Relaxed structures from a DFT study of an adatom of Al on free-standing monolayer 1T-SnSe2

They can include metastable forms and reference structures, such as a clean host or a free molecule. Learned potentials proposed many of the starting structures, and made any amorphous part.

A slab (AlSe72Sn36, charge +2, net moment 1 μB), relaxed in rev-vdW-DF2:
109
Lattice="23.0873 0 0 -11.5437 19.9942 0 0 0 19" pbc="T T F"
Se 2.163 1.249 7.714
Se 20.926 1.249 7.713
Se 11.543 17.498 7.713
Se 5.801 1.11 7.936
Se 17.285 1.11 7.931
Se 11.543 4.442 7.929
Se 3.862 4.469 7.936
Se 7.714 4.454 7.921
Se 15.373 4.454 7.92
Se 19.226 4.469 7.934
Se 9.618 7.776 7.93
Se 13.469 7.776 7.929
Se 11.544 11.086 7.92
Se 9.604 14.415 7.933
Se 13.483 14.416 7.934
Se 9.626 1.104 7.955
Se 13.46 1.103 7.954
Se 0 4.418 8.012
Se -1.911 7.772 7.995
Se 1.911 7.772 7.994
Se 5.769 7.785 7.956
Se 17.319 7.785 7.956
Se -3.842 11.111 7.99
Se 0 11.108 8.004
Se 3.842 11.11 7.989
Se 7.685 11.105 7.954
Se 15.402 11.106 7.955
Se -1.924 14.44 8.004
Se 1.924 14.44 8.003
Se -5.768 14.454 7.994
Se 5.767 14.453 7.992
Se -7.718 17.787 8.012
Se -3.857 17.763 7.994
Se 0 17.766 7.989
Se 3.857 17.762 7.992
Se 7.717 17.784 8.008
Sn 0.001 0 8.342
Sn 19.147 0.013 9.545
Sn 9.633 3.338 9.541
Sn 13.454 3.338 9.539
Sn 5.821 3.36 9.516
Sn 17.267 3.36 9.513
Sn 21.105 3.406 9.548
Sn 7.707 6.674 9.541
Sn 11.544 6.665 9.532
Sn 15.38 6.674 9.54
Sn 9.618 9.983 9.539
Sn 13.469 9.983 9.539
Sn 11.543 13.274 9.513
Sn 9.584 16.575 9.547
Sn 13.501 16.574 9.548
Sn 3.942 0.014 9.551
Sn 7.734 0 9.573
Sn 11.544 0 9.574
Sn 15.354 -0.001 9.57
Sn 1.982 3.406 9.55
Sn -3.866 6.697 9.573
Sn 0 6.71 9.622
Sn 3.866 6.697 9.573
Sn -5.772 9.997 9.575
Sn -1.924 10.009 9.604
Sn 1.925 10.01 9.604
Sn 5.772 9.997 9.574
Sn -7.677 13.298 9.573
Sn -3.837 13.323 9.604
Sn 0 13.329 9.611
Sn 3.837 13.323 9.603
Sn 7.676 13.297 9.571
Sn -5.733 16.639 9.621
Sn 5.733 16.639 9.62
Sn -1.913 16.656 9.603
Sn 1.913 16.656 9.602
Al 23.085 -0.001 11.101
Se 3.838 2.216 11.113
Se 7.688 2.233 11.148
Se 15.4 2.232 11.145
Se 19.25 2.214 11.109
Se 5.778 5.542 11.148
Se 17.309 5.54 11.147
Se 9.621 5.555 11.14
Se 13.467 5.554 11.139
Se 11.544 8.886 11.139
Se 9.633 12.22 11.146
Se 13.453 12.22 11.146
Se 11.543 15.564 11.11
Se 11.544 2.229 11.157
Se -1.937 5.552 11.188
Se 1.938 5.552 11.188
Se -3.854 8.886 11.191
Se 0 8.899 11.22
Se 3.854 8.886 11.191
Se 7.703 8.883 11.157
Se 15.384 8.882 11.157
Se -5.775 12.214 11.191
Se -1.925 12.218 11.213
Se 1.925 12.218 11.213
Se 5.775 12.214 11.19
Se -7.704 15.541 11.187
Se -3.837 15.545 11.219
Se 3.837 15.545 11.218
Se 7.704 15.541 11.185
Se 0 15.553 11.213
Se -5.765 18.896 11.188
Se -1.92 18.889 11.191
Se 1.922 18.889 11.19
Se 5.767 18.896 11.185
Se -0.001 2.359 11.287
Se -9.502 18.815 11.287
Se 9.498 18.814 11.286

A slab (AlSe72Sn36, charge +1), relaxed in rev-vdW-DF2:
109
Lattice="23.0873 0 0 -11.5437 19.9942 0 0 0 19" pbc="T T F"
Se 2.179 1.259 7.689
Se 20.906 1.259 7.691
Se 11.543 17.478 7.69
Se 5.796 1.105 7.926
Se 9.626 1.102 7.936
Se 13.463 1.102 7.938
Se 17.291 1.104 7.93
Se 11.544 4.439 7.913
Se 3.854 4.467 7.927
Se 7.709 4.451 7.907
Se 15.379 4.45 7.909
Se 19.232 4.467 7.929
Se 5.766 7.785 7.936
Se 9.616 7.778 7.913
Se 13.472 7.778 7.913
Se 17.321 7.784 7.937
Se 7.685 11.109 7.937
Se 11.543 11.094 7.908
Se 15.402 11.108 7.936
Se 9.602 14.423 7.928
Se 13.484 14.423 7.927
Se -0.001 4.43 7.989
Se -1.909 7.777 7.968
Se 1.908 7.777 7.968
Se -3.843 11.11 7.962
Se 0 11.109 7.974
Se 3.843 11.111 7.963
Se -1.923 14.44 7.973
Se 1.924 14.44 7.974
Se -5.763 14.452 7.966
Se 5.763 14.453 7.969
Se -7.708 17.78 7.988
Se -3.854 17.759 7.966
Se 0 17.767 7.963
Se 3.854 17.759 7.969
Se 7.708 17.78 7.991
Sn 0 0.001 8.406
Sn 3.899 0.013 9.533
Sn 7.718 0 9.549
Sn 11.544 0 9.549
Sn 19.189 0.013 9.537
Sn 9.628 3.335 9.52
Sn 13.459 3.335 9.522
Sn 1.961 3.369 9.533
Sn 5.806 3.353 9.504
Sn 17.281 3.352 9.507
Sn 21.126 3.369 9.536
Sn 7.702 6.671 9.52
Sn 11.544 6.665 9.511
Sn 15.385 6.671 9.522
Sn -5.772 9.997 9.549
Sn 5.772 9.997 9.549
Sn 9.617 9.989 9.521
Sn 13.47 9.989 9.521
Sn -7.685 13.311 9.55
Sn 11.544 13.29 9.505
Sn 9.606 16.611 9.535
Sn 13.48 16.612 9.533
Sn 15.369 0 9.553
Sn -3.859 6.684 9.552
Sn 0 6.694 9.591
Sn 3.858 6.684 9.55
Sn -1.924 10.004 9.573
Sn 1.924 10.004 9.573
Sn -3.842 13.326 9.571
Sn 0 13.329 9.577
Sn 3.842 13.326 9.573
Sn 7.684 13.31 9.552
Sn -5.747 16.647 9.588
Sn 5.746 16.647 9.592
Sn -1.918 16.659 9.571
Sn 1.918 16.659 9.573
Al 0 0 11.015
Se 3.85 2.223 11.101
Se 7.695 2.238 11.129
Se 11.543 2.229 11.134
Se 15.392 2.238 11.132
Se 19.237 2.224 11.105
Se 5.786 5.545 11.129
Se 17.301 5.545 11.132
Se 9.622 5.556 11.116
Se 13.464 5.556 11.118
Se 7.702 8.883 11.133
Se 11.543 8.884 11.117
Se 15.385 8.883 11.134
Se 9.635 12.211 11.13
Se 13.453 12.212 11.129
Se 11.544 15.548 11.103
Se -1.936 5.549 11.162
Se 1.936 5.548 11.16
Se -3.855 8.886 11.162
Se 0 8.897 11.186
Se 3.854 8.886 11.162
Se -5.776 12.214 11.161
Se -1.927 12.218 11.178
Se 1.926 12.217 11.179
Se 5.775 12.213 11.162
Se -7.706 15.543 11.159
Se -3.839 15.546 11.184
Se 3.838 15.546 11.187
Se 7.706 15.543 11.162
Se -0.001 15.553 11.178
Se -5.77 18.896 11.159
Se -1.922 18.889 11.161
Se 1.92 18.889 11.163
Se 5.77 18.896 11.163
Se 0 2.38 11.31
Se -9.482 18.804 11.309
Se 9.482 18.804 11.311

A slab (AlSe72Sn36, net moment 1 μB), relaxed in rev-vdW-DF2:
109
Lattice="23.0873 0 0 -11.5437 19.9942 0 0 0 19" pbc="T T F"
Se 2.176 1.249 7.672
Se 20.911 1.255 7.697
Se 11.549 17.481 7.678
Se 5.806 1.109 7.929
Se 17.289 1.091 7.944
Se 11.553 4.446 7.944
Se 3.867 4.481 7.932
Se 7.708 4.46 7.928
Se 15.37 4.455 7.934
Se 19.242 4.475 7.942
Se 9.621 7.777 7.945
Se 13.47 7.768 7.946
Se 11.535 11.091 7.934
Se 9.596 14.406 7.941
Se 13.485 14.412 7.936
Se 9.627 1.097 7.956
Se 13.464 1.103 7.962
Se -0.014 4.443 7.989
Se -1.913 7.772 7.98
Se 1.914 7.781 7.979
Se 5.77 7.779 7.957
Se 17.319 7.784 7.961
Se -3.853 11.114 7.98
Se 0.006 11.117 7.989
Se 3.837 11.115 7.98
Se 7.693 11.11 7.961
Se 15.406 11.109 7.96
Se -5.766 14.44 7.979
Se -1.922 14.439 7.99
Se 1.92 14.431 7.991
Se 5.764 14.447 7.986
Se -7.714 17.78 7.98
Se -3.845 17.766 7.977
Se -0.007 17.772 7.981
Se 3.858 17.764 7.985
Se 7.689 17.782 7.996
Sn -11.539 19.99 8.402
Sn 3.894 0.018 9.522
Sn 19.194 0.009 9.548
Sn 9.628 3.335 9.547
Sn 17.288 3.348 9.523
Sn 1.961 3.371 9.534
Sn 5.804 3.353 9.513
Sn 21.133 3.367 9.544
Sn 7.702 6.671 9.548
Sn 11.545 6.664 9.547
Sn 11.542 13.292 9.523
Sn 9.605 16.611 9.543
Sn 13.476 16.613 9.527
Sn 7.714 0.001 9.56
Sn 11.544 0 9.571
Sn 15.373 -0.001 9.571
Sn 13.463 3.334 9.551
Sn -3.856 6.682 9.567
Sn 0.002 6.692 9.597
Sn 3.859 6.684 9.563
Sn 15.388 6.668 9.551
Sn -5.772 9.997 9.572
Sn -1.924 10.004 9.587
Sn 1.924 10.004 9.587
Sn 5.772 9.997 9.572
Sn 9.618 9.988 9.553
Sn 13.469 9.989 9.552
Sn -7.688 13.313 9.566
Sn -3.846 13.328 9.587
Sn -0.001 13.33 9.594
Sn 3.842 13.326 9.591
Sn 7.685 13.31 9.571
Sn 5.749 16.646 9.605
Sn -5.754 16.652 9.595
Sn -1.922 16.66 9.586
Sn 1.918 16.659 9.59
Al 23.08 0.007 11.008
Se 3.863 2.214 11.105
Se 7.683 2.232 11.144
Se 19.252 2.217 11.119
Se 5.779 5.543 11.145
Se 9.623 5.563 11.148
Se 13.467 5.554 11.148
Se 11.559 15.544 11.113
Se 11.551 2.223 11.161
Se 15.391 2.229 11.153
Se -1.934 5.549 11.171
Se 1.94 5.559 11.168
Se 17.31 5.55 11.152
Se -3.858 8.879 11.18
Se 0.008 8.891 11.198
Se 3.846 8.878 11.179
Se 7.708 8.878 11.163
Se 11.537 8.877 11.151
Se 15.396 8.879 11.163
Se -5.779 12.218 11.179
Se -1.927 12.226 11.193
Se 1.923 12.217 11.194
Se 5.777 12.222 11.183
Se 9.632 12.215 11.153
Se 13.454 12.224 11.151
Se -7.723 15.542 11.166
Se -3.838 15.546 11.197
Se -0.01 15.549 11.194
Se 3.847 15.542 11.204
Se 7.698 15.535 11.177
Se -5.777 18.913 11.162
Se -1.928 18.891 11.176
Se 1.924 18.897 11.182
Se 5.77 18.895 11.176
Se -0.006 2.378 11.324
Se -9.491 18.81 11.299
Se 9.484 18.814 11.328
